Relaxed point defects in FeP4 (C2221)

Each is one defect in a periodic cell, named by the atoms that it adds and removes. Nearby atoms may have rearranged, and its site needn't be the most stable one. Unless it was free, the lattice is the bulk crystal's, which may come from another functional.

One interstitial Fe atom (Fe13P48, charge +1, atomic moments summing to 2.9 μB), loosely relaxed in r2SCAN:
61
Lattice="0 -10.2047 0 -7.4836 -5.1024 5.5297 -7.4836 -5.1024 -5.5297" pbc="T T T"
P -8.375 -6.965 -4.79
P -8.532 -10.012 -4.44
P -6.058 -4.895 -4.433
Fe -7.488 -13.535 -4.154
P -8.93 -15.129 -3.899
P -6.437 -10.022 -3.853
P -9.087 -12.068 -3.513
P -6.609 -6.964 -3.493
P -11.594 -13.455 -2.055
P -6.534 -13.451 -2.059
P -9.083 -8.344 -2.03
P -4.098 -8.332 -2.041
P -8.927 -15.534 -1.741
P -11.425 -10.39 -1.674
P -6.422 -10.404 -1.675
P -3.929 -5.289 -1.642
Fe -12.473 -17.094 -1.386
Fe -9.99 -11.977 -1.394
Fe -4.976 -11.987 -1.394
Fe -7.48 -6.88 -1.385
Fe -2.486 -6.86 -1.372
P -11.037 -15.511 -1.117
P -8.526 -10.397 -1.084
P -3.54 -10.389 -1.103
P -6.035 -5.297 -1.071
P -8.377 -13.493 -0.906
P -13.379 -13.474 -0.771
P -5.877 -8.359 -0.75
P -10.868 -8.353 -0.744
P -3.379 -3.247 -0.736
P -13.376 -17.175 0.744
Fe -9.794 -13.477 0.737
P -11.155 -11.868 0.653
P -8.354 -6.985 0.741
P -5.877 -12.056 0.751
P -3.393 -6.955 0.755
P -11.112 -15.182 1.056
P -8.528 -10.013 1.079
P -3.547 -10.021 1.061
P -6.018 -4.932 1.099
Fe -12.51 -13.52 1.347
Fe -7.409 -13.542 1.441
Fe -9.977 -8.432 1.389
Fe -4.984 -8.436 1.376
Fe -2.489 -3.333 1.385
P -8.837 -15.205 1.732
P -6.421 -10.011 1.669
P -11.444 -9.945 1.726
P -3.924 -4.913 1.674
P -11.59 -17.212 2.04
P -4.091 -12.076 2.021
P -6.573 -6.988 2.031
P -8.989 -12.005 2.123
P -6.576 -13.449 3.516
P -9.08 -8.341 3.501
P -6.433 -10.415 3.845
P -8.911 -15.507 3.882
Fe -7.475 -6.889 4.155
P -8.528 -10.386 4.46
P -6.036 -5.301 4.46
P -8.377 -13.45 4.784

One interstitial Fe atom (Fe13P48, charge -1, atomic moments summing to 1 μB), loosely relaxed in r2SCAN:
61
Lattice="0 -10.2047 0 -7.4836 -5.1024 5.5297 -7.4836 -5.1024 -5.5297" pbc="T T T"
P -8.34 -6.988 -4.854
P -8.511 -10.02 -4.453
P -6.016 -4.905 -4.445
Fe -7.45 -13.514 -4.124
P -8.886 -15.106 -4.002
P -6.399 -10.006 -3.868
P -9.064 -12.066 -3.477
P -6.563 -6.98 -3.543
P -11.527 -13.458 -2.056
P -9.079 -8.367 -2.055
P -4.079 -8.343 -2.058
P -9.056 -15.916 -2.047
P -6.6 -13.441 -1.987
P -11.408 -10.401 -1.689
P -6.401 -10.404 -1.688
P -3.941 -5.294 -1.662
Fe -4.96 -11.984 -1.375
Fe -9.953 -11.948 -1.374
Fe -7.434 -6.937 -1.438
Fe -2.482 -6.871 -1.354
Fe -12.472 -17.099 -1.343
P -10.931 -15.568 -1.142
P -8.507 -10.391 -1.08
P -3.535 -10.395 -1.064
P -6.073 -5.284 -1.084
P -13.325 -13.471 -0.787
P -5.844 -8.368 -0.76
P -3.369 -3.255 -0.757
P -10.865 -8.362 -0.743
P -8.335 -13.315 -0.624
Fe -8.95 -15.321 -0.01
P -8.353 -7.092 0.644
P -10.857 -12.056 0.743
P -13.325 -17.149 0.778
P -5.836 -12.038 0.752
P -3.366 -6.951 0.758
P -10.933 -15.078 1.111
P -8.507 -10.019 1.067
P -3.537 -10.011 1.055
P -6.074 -4.919 1.078
Fe -12.472 -13.523 1.327
Fe -7.401 -13.452 1.435
Fe -9.956 -8.46 1.371
Fe -4.959 -8.421 1.369
Fe -2.477 -3.333 1.364
P -11.402 -10.019 1.686
P -6.403 -9.999 1.679
P -3.942 -4.916 1.661
P -11.528 -17.16 2.047
P -9.092 -14.621 2.043
P -4.082 -12.067 2.047
P -6.602 -6.965 1.982
P -9.076 -12.076 2.064
P -6.565 -13.433 3.537
P -9.068 -8.347 3.473
P -6.401 -10.408 3.856
P -8.891 -15.503 3.966
Fe -7.457 -6.899 4.123
P -8.512 -10.393 4.447
P -6.021 -5.304 4.444
P -8.345 -13.426 4.853

One interstitial Fe atom (Fe13P48, charge -3, atomic moments summing to 1 μB), loosely relaxed in r2SCAN:
61
Lattice="0 -10.2047 0 -7.4836 -5.1024 5.5297 -7.4836 -5.1024 -5.5297" pbc="T T T"
P -8.343 -6.972 -4.873
P -8.512 -10.019 -4.457
Fe -7.443 -13.518 -4.116
P -8.88 -15.116 -3.97
P -6.405 -10.01 -3.855
P -6.563 -6.992 -3.554
P -9.064 -12.067 -3.463
P -9.106 -16.023 -2.059
P -11.525 -13.45 -2.053
P -9.073 -8.32 -2.087
P -6.599 -13.45 -1.973
P -4.074 -8.35 -2.048
P -11.402 -10.388 -1.689
P -6.403 -10.414 -1.675
P -3.939 -5.294 -1.659
Fe -7.383 -6.965 -1.456
Fe -4.952 -11.986 -1.373
Fe -9.955 -11.935 -1.37
Fe -12.475 -17.085 -1.34
Fe -2.491 -6.87 -1.315
P -10.94 -15.525 -1.097
P -8.502 -10.383 -1.069
P -3.524 -10.394 -1.06
P -6.071 -5.292 -1.087
P -13.333 -13.462 -0.792
P -5.838 -8.378 -0.761
P -10.857 -8.35 -0.752
P -3.366 -3.255 -0.764
P -8.329 -13.317 -0.6
Fe -8.995 -15.305 -0.023
P -8.361 -7.079 0.611
P -13.33 -17.154 0.782
P -10.852 -12.075 0.753
P -5.825 -12.027 0.765
P -3.363 -6.948 0.77
P -10.962 -15.13 1.1
P -13.489 -10.017 1.083
P -8.498 -10.023 1.051
P -3.52 -9.998 1.058
P -6.069 -4.915 1.07
Fe -12.483 -13.535 1.331
Fe -2.481 -3.332 1.337
Fe -7.34 -13.445 1.443
Fe -9.965 -8.47 1.366
Fe -4.948 -8.413 1.374
P -11.391 -10.039 1.686
P -6.406 -9.981 1.659
P -3.939 -4.915 1.658
P -11.528 -17.168 2.047
P -9.146 -14.52 2.043
P -6.612 -6.958 1.962
P -9.102 -12.2 2.119
P -4.066 -12.047 2.051
P -6.56 -13.418 3.532
P -9.072 -8.344 3.455
P -6.405 -10.401 3.838
P -8.891 -15.475 3.935
Fe -7.462 -6.882 4.103
P -8.516 -10.394 4.442
P -6.016 -5.293 4.443
P -8.341 -13.434 4.872

One interstitial P atom (Fe12P49, charge +1), loosely relaxed in r2SCAN:
61
Lattice="0 -10.2047 0 -7.4836 -5.1024 5.5297 -7.4836 -5.1024 -5.5297" pbc="T T T"
P -8.339 -6.939 -4.745
P -8.547 -10.014 -4.461
Fe -7.53 -13.528 -4.215
P -8.894 -15.133 -3.844
P -6.461 -10.061 -3.842
P -9.094 -12.071 -3.556
P -6.751 -7.235 -3.28
P -11.589 -13.476 -2.078
P -6.58 -13.475 -2.074
P -9.1 -8.371 -1.975
P -4.098 -8.372 -2.001
P -8.906 -15.535 -1.661
P -11.397 -10.409 -1.724
P -6.436 -10.423 -1.658
Fe -9.965 -12.043 -1.481
P -3.921 -5.189 -1.492
Fe -12.483 -17.087 -1.374
Fe -4.985 -11.98 -1.361
Fe -2.528 -6.842 -1.43
Fe -7.499 -6.932 -1.274
P -11.02 -15.518 -1.096
P -8.553 -10.436 -1.095
P -3.545 -10.407 -1.058
P -6.05 -5.297 -1.038
P -13.374 -13.486 -0.771
P -8.355 -13.485 -0.803
P -10.877 -8.39 -0.7
P -5.883 -8.388 -0.704
P -3.349 -3.194 -0.641
P -10.713 -12.381 0.532
P -13.375 -17.157 0.746
P -5.879 -12.062 0.737
P -13.388 -9.615 0.702
P -3.409 -6.947 0.727
P -8.371 -6.944 0.801
P -11.003 -15.136 1.058
P -8.569 -10.043 1.072
P -3.534 -10.031 1.107
P -6.045 -4.892 1.087
Fe -7.496 -13.51 1.346
Fe -12.5 -13.616 1.372
P -12.457 -11.418 1.414
Fe -9.902 -8.417 1.424
Fe -4.992 -8.438 1.38
Fe -2.47 -3.308 1.413
P -8.913 -15.097 1.685
P -6.446 -10.035 1.655
P -3.921 -4.893 1.66
P -9.128 -12.068 1.992
P -11.601 -9.493 2.041
P -6.57 -6.951 2.042
P -11.592 -17.205 2.061
P -4.096 -12.077 2.05
P -6.631 -13.388 3.399
P -9.06 -8.31 3.526
P -6.436 -10.411 3.835
P -8.929 -15.488 3.865
Fe -7.454 -6.837 4.199
P -6.047 -5.2 4.222
P -8.537 -10.383 4.431
P -8.404 -13.434 4.744

One interstitial P atom (Fe12P49, charge +3), loosely relaxed in r2SCAN:
61
Lattice="0 -10.2047 0 -7.4836 -5.1024 5.5297 -7.4836 -5.1024 -5.5297" pbc="T T T"
P -8.494 -7.047 -4.681
P -8.587 -10.039 -4.464
Fe -7.495 -13.526 -4.179
P -8.889 -15.141 -3.816
P -6.486 -9.984 -3.844
P -9.1 -12.072 -3.523
P -6.899 -7.436 -3.21
P -11.541 -13.469 -2.063
P -6.603 -13.455 -2.06
P -9.142 -8.376 -1.986
P -4.1 -8.325 -2.026
P -11.387 -10.386 -1.757
P -6.43 -10.404 -1.667
P -3.956 -5.289 -1.709
P -8.916 -15.516 -1.63
Fe -12.489 -17.092 -1.388
Fe -9.994 -11.991 -1.398
Fe -4.99 -11.982 -1.397
Fe -2.511 -6.867 -1.421
Fe -7.506 -6.911 -1.262
P -11.03 -15.515 -1.078
P -8.548 -10.402 -1.087
P -3.545 -10.413 -1.071
P -6.056 -5.299 -1.118
P -13.341 -13.612 -0.864
P -8.381 -13.457 -0.767
P -3.412 -3.247 -0.751
P -10.89 -8.354 -0.719
P -5.869 -8.377 -0.692
P -13.568 -11.713 0.578
P -13.373 -17.125 0.74
P -5.888 -12.055 0.709
P -10.835 -12.016 0.705
P -3.395 -6.975 0.716
P -13.335 -9.615 0.791
P -8.378 -6.941 0.824
P -6.051 -4.89 1.037
P -11.02 -15.123 1.101
P -3.526 -10.052 1.096
P -8.521 -9.996 1.073
Fe -12.51 -13.5 1.327
Fe -7.5 -13.503 1.339
Fe -9.922 -8.392 1.424
Fe -4.966 -8.449 1.389
Fe -2.566 -3.362 1.361
P -6.422 -10.026 1.638
P -3.955 -4.947 1.618
P -8.902 -15.095 1.711
P -11.348 -9.943 1.66
P -11.585 -17.158 2.043
P -9.084 -12.055 2.01
P -4.127 -12.098 2.024
P -6.539 -6.943 2.025
P -6.645 -13.341 3.377
P -9.08 -8.327 3.528
P -6.464 -10.474 3.795
P -8.915 -15.473 3.91
P -6.009 -5.105 4.204
Fe -7.382 -6.839 4.322
P -8.557 -10.392 4.434
P -8.387 -13.428 4.77

One interstitial P atom (Fe12P49, charge -1), loosely relaxed in r2SCAN:
61
Lattice="0 -10.2047 0 -7.4836 -5.1024 5.5297 -7.4836 -5.1024 -5.5297" pbc="T T T"
P -8.325 -6.943 -4.749
P -8.537 -10.009 -4.441
Fe -7.543 -13.511 -4.246
P -8.862 -15.137 -3.864
P -6.445 -10.053 -3.833
P -9.08 -12.084 -3.54
P -6.717 -7.202 -3.303
P -11.583 -13.481 -2.075
P -6.542 -13.502 -2.116
P -4.093 -8.365 -2.01
P -9.121 -8.373 -1.947
P -8.897 -15.535 -1.678
P -11.428 -10.424 -1.743
P -6.442 -10.423 -1.651
Fe -9.971 -12.045 -1.47
Fe -12.475 -17.078 -1.408
Fe -2.506 -6.878 -1.393
P -3.899 -5.218 -1.425
Fe -4.988 -11.974 -1.347
Fe -7.493 -6.932 -1.279
P -11.016 -15.524 -1.111
P -8.56 -10.432 -1.081
P -3.547 -10.407 -1.062
P -6.03 -5.313 -1.011
P -13.369 -13.479 -0.768
P -8.344 -13.491 -0.829
P -10.934 -8.424 -0.66
P -5.881 -8.388 -0.705
P -3.347 -3.211 -0.61
P -10.761 -12.282 0.553
P -13.273 -9.449 0.559
P -13.368 -17.179 0.729
P -5.883 -12.061 0.729
P -3.387 -6.963 0.735
P -8.388 -6.964 0.791
P -11.011 -15.158 1.05
P -8.592 -10.041 1.089
P -3.516 -10.036 1.099
P -6.052 -4.908 1.101
Fe -7.509 -13.511 1.321
Fe -12.471 -13.609 1.378
P -12.481 -11.303 1.382
Fe -4.989 -8.447 1.378
Fe -2.472 -3.308 1.431
Fe -9.91 -8.41 1.472
P -8.92 -15.104 1.665
P -6.456 -10.035 1.657
P -3.921 -4.907 1.657
P -9.14 -12.059 1.992
P -4.097 -12.078 2.049
P -6.594 -6.974 2.038
P -11.588 -17.211 2.062
P -11.664 -9.445 2.192
P -6.639 -13.409 3.367
P -9.071 -8.335 3.546
P -8.932 -15.509 3.846
P -6.431 -10.41 3.837
Fe -7.473 -6.881 4.165
P -6.084 -5.22 4.19
P -8.528 -10.405 4.456
P -8.4 -13.454 4.734

One interstitial P atom (Fe12P49, charge -3), loosely relaxed in r2SCAN:
61
Lattice="0 -10.2047 0 -7.4836 -5.1024 5.5297 -7.4836 -5.1024 -5.5297" pbc="T T T"
P -8.338 -6.949 -4.741
P -8.54 -10.018 -4.429
Fe -7.533 -13.489 -4.294
P -8.854 -15.117 -3.875
P -6.456 -10.045 -3.83
P -9.07 -12.089 -3.55
P -6.725 -7.196 -3.3
P -6.516 -13.508 -2.184
P -11.581 -13.468 -2.083
P -4.088 -8.36 -2.018
P -9.142 -8.376 -1.919
P -11.425 -10.426 -1.762
P -8.892 -15.525 -1.688
P -6.444 -10.411 -1.655
Fe -9.959 -12.041 -1.47
Fe -12.473 -17.066 -1.406
Fe -2.483 -6.894 -1.415
P -3.917 -5.245 -1.366
Fe -4.984 -11.958 -1.35
Fe -7.507 -6.93 -1.274
P -11.013 -15.511 -1.115
P -8.563 -10.421 -1.075
P -3.543 -10.399 -1.062
P -6.034 -5.314 -0.982
P -8.321 -13.492 -0.859
P -13.376 -13.478 -0.763
P -5.884 -8.375 -0.699
P -10.962 -8.437 -0.598
P -3.359 -3.221 -0.602
P -13.247 -9.447 0.514
P -10.762 -12.269 0.552
P -13.366 -17.151 0.722
P -5.88 -12.067 0.722
P -3.393 -6.959 0.714
P -8.395 -6.965 0.803
P -10.997 -15.146 1.047
P -8.599 -10.026 1.096
P -3.51 -10.028 1.096
P -6.042 -4.958 1.118
Fe -7.496 -13.529 1.311
Fe -12.472 -13.609 1.375
P -12.481 -11.287 1.391
Fe -4.992 -8.453 1.375
Fe -2.484 -3.325 1.44
Fe -9.92 -8.39 1.502
P -3.929 -4.955 1.644
P -8.92 -15.109 1.658
P -6.46 -10.031 1.658
P -9.132 -12.069 1.985
P -11.584 -17.179 2.062
P -4.1 -12.085 2.055
P -6.591 -6.974 2.064
P -11.69 -9.439 2.241
P -6.628 -13.42 3.356
P -9.075 -8.344 3.563
P -8.929 -15.508 3.849
P -6.434 -10.407 3.837
P -6.067 -5.251 4.141
Fe -7.497 -6.896 4.195
P -8.529 -10.406 4.457
P -8.392 -13.462 4.718

One interstitial P atom (Fe12P49, charge +2, atomic moments summing to 0.9 μB), loosely relaxed in r2SCAN:
61
Lattice="0 -10.2047 0 -7.4836 -5.1024 5.5297 -7.4836 -5.1024 -5.5297" pbc="T T T"
P -8.341 -6.941 -4.754
P -8.549 -10.009 -4.463
Fe -7.527 -13.523 -4.201
P -8.892 -15.133 -3.841
P -6.457 -10.057 -3.848
P -9.091 -12.063 -3.553
P -6.769 -7.285 -3.274
P -11.587 -13.479 -2.078
P -6.586 -13.468 -2.071
P -9.106 -8.371 -1.975
P -4.09 -8.372 -1.992
P -8.908 -15.537 -1.66
P -11.402 -10.401 -1.725
P -6.434 -10.423 -1.663
Fe -9.974 -12.041 -1.467
P -3.922 -5.19 -1.461
Fe -12.485 -17.088 -1.381
Fe -4.981 -11.985 -1.379
Fe -2.524 -6.839 -1.428
Fe -7.492 -6.936 -1.285
P -11.026 -15.524 -1.098
P -8.554 -10.432 -1.098
P -3.541 -10.409 -1.061
P -6.054 -5.291 -1.038
P -13.373 -13.485 -0.782
P -8.359 -13.484 -0.802
P -10.882 -8.382 -0.708
P -5.879 -8.391 -0.701
P -3.349 -3.187 -0.642
P -10.704 -12.382 0.522
P -13.372 -17.152 0.735
P -5.883 -12.061 0.733
P -13.395 -9.605 0.709
P -3.41 -6.944 0.734
P -8.372 -6.944 0.801
P -11.004 -15.156 1.069
P -8.566 -10.036 1.069
P -3.532 -10.033 1.104
P -6.051 -4.887 1.091
Fe -7.509 -13.508 1.342
Fe -12.478 -13.6 1.374
P -12.477 -11.412 1.397
Fe -9.927 -8.417 1.428
Fe -4.989 -8.438 1.381
Fe -2.471 -3.301 1.414
P -8.911 -15.105 1.691
P -6.444 -10.031 1.654
P -3.924 -4.886 1.66
P -11.58 -17.169 2.048
P -9.125 -12.06 2.001
P -4.1 -12.073 2.045
P -11.549 -9.582 2.041
P -6.569 -6.954 2.042
P -6.635 -13.384 3.399
P -9.064 -8.311 3.529
P -6.436 -10.411 3.834
P -8.926 -15.485 3.87
Fe -7.455 -6.837 4.199
P -6.051 -5.196 4.225
P -8.535 -10.38 4.431
P -8.404 -13.432 4.749

One interstitial P atom (Fe12P49, charge +4, atomic moments summing to 0.9 μB), loosely relaxed in r2SCAN:
61
Lattice="0 -10.2047 0 -7.4836 -5.1024 5.5297 -7.4836 -5.1024 -5.5297" pbc="T T T"
P -8.487 -7.002 -4.687
P -8.579 -10.045 -4.462
Fe -7.491 -13.521 -4.184
P -8.891 -15.119 -3.809
P -6.483 -10.011 -3.849
P -9.099 -12.074 -3.52
P -6.871 -7.456 -3.179
P -11.534 -13.467 -2.062
P -6.601 -13.452 -2.058
P -9.145 -8.383 -1.983
P -4.097 -8.33 -2.012
P -11.38 -10.377 -1.759
P -6.427 -10.415 -1.665
P -3.956 -5.292 -1.702
P -8.916 -15.514 -1.623
Fe -12.487 -17.089 -1.385
Fe -9.993 -11.99 -1.399
Fe -4.986 -11.987 -1.394
Fe -2.511 -6.865 -1.423
Fe -7.512 -6.933 -1.27
P -11.032 -15.51 -1.074
P -8.544 -10.407 -1.086
P -3.542 -10.416 -1.068
P -6.056 -5.3 -1.117
P -13.344 -13.619 -0.879
P -8.378 -13.453 -0.765
P -3.407 -3.245 -0.752
P -10.895 -8.353 -0.721
P -5.866 -8.387 -0.684
P -13.619 -11.743 0.54
P -13.367 -17.133 0.732
P -5.88 -12.056 0.71
P -10.837 -12.015 0.701
P -3.392 -6.973 0.717
P -13.358 -9.653 0.811
P -8.381 -6.933 0.835
P -6.049 -4.886 1.038
P -11.027 -15.116 1.109
P -8.523 -9.998 1.071
P -3.528 -10.047 1.1
Fe -12.534 -13.475 1.342
Fe -7.495 -13.5 1.343
Fe -9.935 -8.396 1.41
Fe -4.97 -8.444 1.395
Fe -2.538 -3.351 1.364
P -6.423 -10.028 1.636
P -3.944 -4.935 1.606
P -8.907 -15.083 1.712
P -11.363 -9.952 1.665
P -11.585 -17.159 2.043
P -9.079 -12.054 2.012
P -4.116 -12.09 2.026
P -6.539 -6.941 2.024
P -6.646 -13.331 3.382
P -9.083 -8.333 3.52
P -6.468 -10.482 3.789
P -8.914 -15.464 3.905
P -6.005 -5.1 4.195
Fe -7.379 -6.841 4.297
P -8.558 -10.392 4.431
P -8.389 -13.421 4.771

Fe in place of one P atom (Fe13P47, charge +1, atomic moments summing to 2.1 μB), loosely relaxed in r2SCAN:
60
Lattice="0 -10.2047 0 -7.4836 -5.1024 5.5297 -7.4836 -5.1024 -5.5297" pbc="T T T"
P -8.378 -6.966 -4.781
P -8.531 -10.034 -4.453
P -6.04 -4.935 -4.451
Fe -7.486 -13.556 -4.162
P -8.928 -15.127 -3.86
P -6.408 -10.128 -3.894
P -9.081 -12.081 -3.499
P -6.605 -6.987 -3.49
P -6.622 -13.413 -2.072
P -9.089 -8.355 -2.05
P -11.586 -13.445 -2.005
P -4.092 -8.324 -1.994
P -8.93 -15.5 -1.673
P -11.412 -10.408 -1.672
Fe -6.347 -10.197 -1.652
P -3.929 -5.293 -1.682
Fe -4.992 -11.964 -1.457
Fe -12.474 -17.096 -1.411
Fe -9.974 -12 -1.37
Fe -7.481 -6.88 -1.372
Fe -2.486 -6.871 -1.373
P -11.039 -15.51 -1.082
P -8.514 -10.422 -1.106
P -3.576 -10.377 -1.092
P -6.033 -5.267 -1.091
P -10.874 -8.367 -0.768
P -3.383 -3.245 -0.76
P -13.384 -13.469 -0.731
P -8.381 -13.456 -0.748
P -5.81 -8.182 -0.616
P -13.347 -17.219 0.691
P -5.916 -12.022 0.709
P -10.881 -12.082 0.757
P -8.378 -6.958 0.753
P -3.374 -6.946 0.772
P -11.028 -15.13 1.09
P -8.547 -10.025 1.069
P -3.557 -10.007 1.084
P -6.037 -4.906 1.078
Fe -12.49 -13.572 1.446
Fe -7.488 -13.533 1.363
Fe -9.976 -8.444 1.357
Fe -4.986 -8.406 1.411
Fe -2.49 -3.333 1.37
P -8.925 -15.116 1.674
P -11.421 -10.026 1.667
P -6.444 -9.995 1.675
P -3.931 -4.911 1.68
P -11.566 -17.202 1.985
P -9.089 -12.081 2.034
P -4.112 -12.064 1.992
P -6.6 -6.958 2.05
P -6.595 -13.452 3.479
P -9.083 -8.336 3.484
P -6.433 -10.404 3.849
P -8.931 -15.497 3.855
Fe -7.491 -6.877 4.156
P -8.535 -10.395 4.439
P -6.038 -5.297 4.445
P -8.379 -13.462 4.777

Fe in place of one P atom (Fe13P47, charge +3), loosely relaxed in r2SCAN:
60
Lattice="0 -10.2047 0 -7.4836 -5.1024 5.5297 -7.4836 -5.1024 -5.5297" pbc="T T T"
P -8.378 -6.963 -4.798
P -8.499 -10.038 -4.383
Fe -7.494 -13.56 -4.174
P -8.935 -15.135 -3.875
P -6.373 -10.135 -3.756
P -9.069 -12.073 -3.491
P -6.608 -6.978 -3.494
P -6.627 -13.454 -2.088
P -9.063 -8.324 -2.081
P -11.567 -13.42 -2.004
P -4.115 -8.326 -1.998
P -8.933 -15.482 -1.69
P -11.387 -10.389 -1.682
P -3.929 -5.288 -1.702
Fe -5.035 -11.976 -1.5
Fe -12.481 -17.067 -1.426
Fe -2.492 -6.875 -1.356
Fe -7.486 -6.848 -1.396
Fe -9.92 -11.954 -1.333
P -8.366 -10.388 -1.161
P -11.036 -15.48 -1.109
P -3.614 -10.378 -1.106
P -6.038 -5.266 -1.112
P -10.851 -8.351 -0.8
P -3.401 -3.233 -0.798
P -8.375 -13.457 -0.75
P -13.374 -13.436 -0.695
P -5.915 -8.18 -0.658
Fe -6.425 -10.307 -0.221
P -5.871 -12.274 0.624
P -13.369 -17.22 0.728
P -8.386 -6.948 0.722
P -10.868 -12.08 0.769
P -3.371 -6.943 0.767
P -11.041 -15.137 1.08
P -13.523 -10.045 1.064
P -8.498 -10.04 1.109
P -3.573 -10.016 1.079
P -6.028 -4.934 1.065
Fe -9.967 -8.447 1.305
Fe -2.494 -3.316 1.343
Fe -7.467 -13.555 1.365
Fe -4.988 -8.399 1.39
Fe -12.5 -13.587 1.458
P -11.411 -10.026 1.64
P -8.935 -15.131 1.665
P -3.924 -4.913 1.668
P -6.531 -9.745 1.898
P -11.545 -17.233 1.954
P -4.119 -12.09 1.977
P -6.618 -6.948 2.033
P -9.076 -12.1 2.063
P -6.603 -13.462 3.48
P -9.089 -8.32 3.463
P -8.951 -15.501 3.85
P -6.439 -10.392 3.959
Fe -7.481 -6.877 4.143
P -6.024 -5.29 4.431
P -8.55 -10.39 4.476
P -8.387 -13.474 4.778

Fe in place of one P atom (Fe13P47, charge +5, atomic moments summing to 2.1 μB), loosely relaxed in r2SCAN:
60
Lattice="0 -10.2047 0 -7.4836 -5.1024 5.5297 -7.4836 -5.1024 -5.5297" pbc="T T T"
P -8.407 -6.997 -4.763
P -8.543 -10.014 -4.418
P -6.134 -4.961 -4.384
Fe -7.602 -13.533 -4.284
P -8.974 -15.133 -3.931
P -6.432 -10.004 -3.807
P -9.106 -12.063 -3.549
P -6.63 -7.01 -3.475
Fe -4.956 -3.847 -2.714
P -11.589 -13.457 -2.057
P -4.111 -8.3 -2.059
P -9.068 -8.353 -1.995
P -8.88 -15.493 -1.74
P -11.445 -10.424 -1.685
P -6.441 -10.402 -1.627
P -3.891 -5.332 -1.462
Fe -9.941 -12.03 -1.392
Fe -7.492 -6.886 -1.378
Fe -2.463 -6.863 -1.426
Fe -12.468 -17.101 -1.337
Fe -4.929 -11.96 -1.319
P -11.01 -15.495 -1.124
P -3.531 -10.327 -1.14
P -5.996 -5.324 -1.052
P -8.545 -10.399 -1.04
P -10.923 -8.381 -0.777
P -13.353 -13.45 -0.732
P -8.534 -13.452 -0.658
P -5.88 -8.337 -0.728
P -3.328 -3.235 -0.653
P -10.863 -12.117 0.698
P -8.387 -6.968 0.747
P -13.398 -17.139 0.815
P -5.912 -12.029 0.812
P -3.422 -6.957 0.754
P -11.021 -15.052 1.033
P -8.538 -10.011 1.14
P -3.603 -10.033 1.07
P -6.061 -4.911 1.079
P -11.379 -10.032 1.242
Fe -7.514 -13.519 1.275
Fe -12.472 -13.532 1.38
Fe -5.003 -8.427 1.375
Fe -2.505 -3.339 1.444
Fe -10.006 -8.439 1.489
P -8.927 -15.127 1.647
P -6.436 -9.993 1.719
P -3.962 -4.913 1.685
P -11.527 -17.089 2.046
P -9.094 -12.057 2.011
P -6.592 -6.974 2.036
P -4.117 -12.086 2.061
P -6.604 -13.424 3.484
P -9.055 -8.337 3.546
P -8.915 -15.503 3.84
P -6.407 -10.383 3.902
Fe -7.485 -6.87 4.19
P -6.085 -5.267 4.39
P -8.505 -10.398 4.465
P -8.401 -13.444 4.74

Fe in place of one P atom (Fe13P47, charge -1, atomic moments summing to 2 μB), loosely relaxed in r2SCAN:
60
Lattice="0 -10.2047 0 -7.4836 -5.1024 5.5297 -7.4836 -5.1024 -5.5297" pbc="T T T"
P -8.381 -6.96 -4.779
P -6.044 -4.931 -4.451
P -8.512 -10.04 -4.447
Fe -7.488 -13.553 -4.17
P -8.94 -15.113 -3.87
P -6.402 -10.156 -3.821
P -9.085 -12.069 -3.497
P -6.614 -6.983 -3.477
P -6.595 -13.412 -2.074
P -11.588 -13.431 -2.003
P -9.076 -8.341 -2.031
P -4.15 -8.334 -1.99
P -8.94 -15.482 -1.688
P -11.399 -10.396 -1.674
P -3.935 -5.308 -1.672
Fe -6.281 -10.302 -1.625
Fe -4.937 -12.032 -1.467
Fe -12.47 -17.089 -1.417
Fe -9.965 -11.979 -1.375
Fe -2.497 -6.886 -1.369
Fe -7.507 -6.834 -1.369
P -11.042 -15.495 -1.085
P -8.432 -10.382 -1.087
P -3.59 -10.393 -1.108
P -6.046 -5.272 -1.086
P -8.376 -13.434 -0.765
P -10.866 -8.359 -0.769
P -3.371 -3.263 -0.755
P -13.385 -13.469 -0.729
P -5.9 -8.28 -0.638
P -13.342 -17.201 0.689
P -5.913 -12.013 0.682
P -8.379 -6.947 0.75
P -10.885 -12.068 0.756
P -3.387 -6.951 0.772
P -11.038 -15.121 1.088
P -8.556 -10.033 1.063
P -3.566 -9.997 1.068
P -6.033 -4.894 1.074
Fe -12.501 -13.561 1.425
Fe -7.491 -13.525 1.358
Fe -9.978 -8.439 1.37
Fe -4.985 -8.4 1.432
Fe -2.48 -3.336 1.368
P -8.93 -15.106 1.669
P -11.423 -10.017 1.679
P -6.449 -9.99 1.663
P -3.927 -4.901 1.681
P -11.563 -17.217 1.991
P -9.095 -12.069 2.034
P -4.107 -12.061 1.984
P -6.597 -6.951 2.045
P -6.593 -13.445 3.473
P -9.082 -8.351 3.489
P -8.938 -15.492 3.848
P -6.435 -10.408 3.839
Fe -7.494 -6.872 4.154
P -8.537 -10.406 4.448
P -6.032 -5.295 4.444
P -8.38 -13.462 4.774
